Computed properties of BaSr2Ga3Sn3H3 (R3)

BaSr2Ga3Sn3H3 was built from BaInSnH (P3m1; itself a constructed crystal) by replacing 66.7% of the Ba by Sr in an ordered pattern, then replacing In by Ga.

How was it computed?
Our DFT code relaxed the cell in r2SCAN, with our DFT code's soft PAW datasets, plane waves to 500 eV, Gaussian smearing of 0.1 eV. That geometry also served for the hybrid HSE06 (VASP). A copy was also relaxed with PBEsol (our DFT code).

Computing times, on virtual CPUs of a shared AMD EPYC server
Method | k-points | One run
r2SCAN (our DFT code) | 5×5×5 | 95 s on 1 CPU
r2SCAN (VASP) | 5×5×5 | not given
PBEsol (our DFT code) | 5×5×5 | 42 s on 1 CPU
MS0 (VASP) | 5×5×5 | not given
rSCAN (VASP) | 5×5×5 | not given
HSE06 (VASP) | 3×3×3 | not given
One run is the wall time to compute the 12-atom cell from scratch, at fixed geometry with those k-points, plus any analysis of its bands, orbitals and charges, which differs between methods.

Where are the atoms?
data_BaSr2Ga3Sn3H3
_symmetry_space_group_name_H-M 'R3'
_symmetry_Int_Tables_number 146
_cell_length_a 7.77
_cell_length_b 7.77
_cell_length_c 15.73
_cell_angle_alpha 90
_cell_angle_beta 90
_cell_angle_gamma 120
loop_
_atom_site_label
_atom_site_fract_x
_atom_site_fract_y
_atom_site_fract_z
H1 0.3372 0.3248 0.3027
Ga1 0.3364 0.3301 0.1936
Sn1 0.007 0.3356 0.1477
Sr1 0 0 0.9959
Sr2 0 0 0.3276
Ba1 0 0 0.6652

Ba has 3 H at 2.71 Å; Sr has 3 H at 2.56 to 2.60 Å.

What is known of its stability?
At 0 K, PBEsol finds no imaginary vibration at the zone centre.

What does the calculation predict?
Property | r2SCAN | HSE06 | PBEsol
Band gap (eV) | 0.75 | 0.90 | 0.49
Formation energy (eV/atom) | −0.580 | n/a | −0.532
Volume per atom (Å³) | 22.84 | n/a | 21.91
Bulk modulus (GPa) | n/a | n/a | 43
Harmonic-mean hole mass (m_e) | 0.08 | n/a | 0.06
Shear modulus (GPa) | n/a | n/a | 33

In r2SCAN the gap is nearly direct; the valence edge is mainly Sn p and Ga p.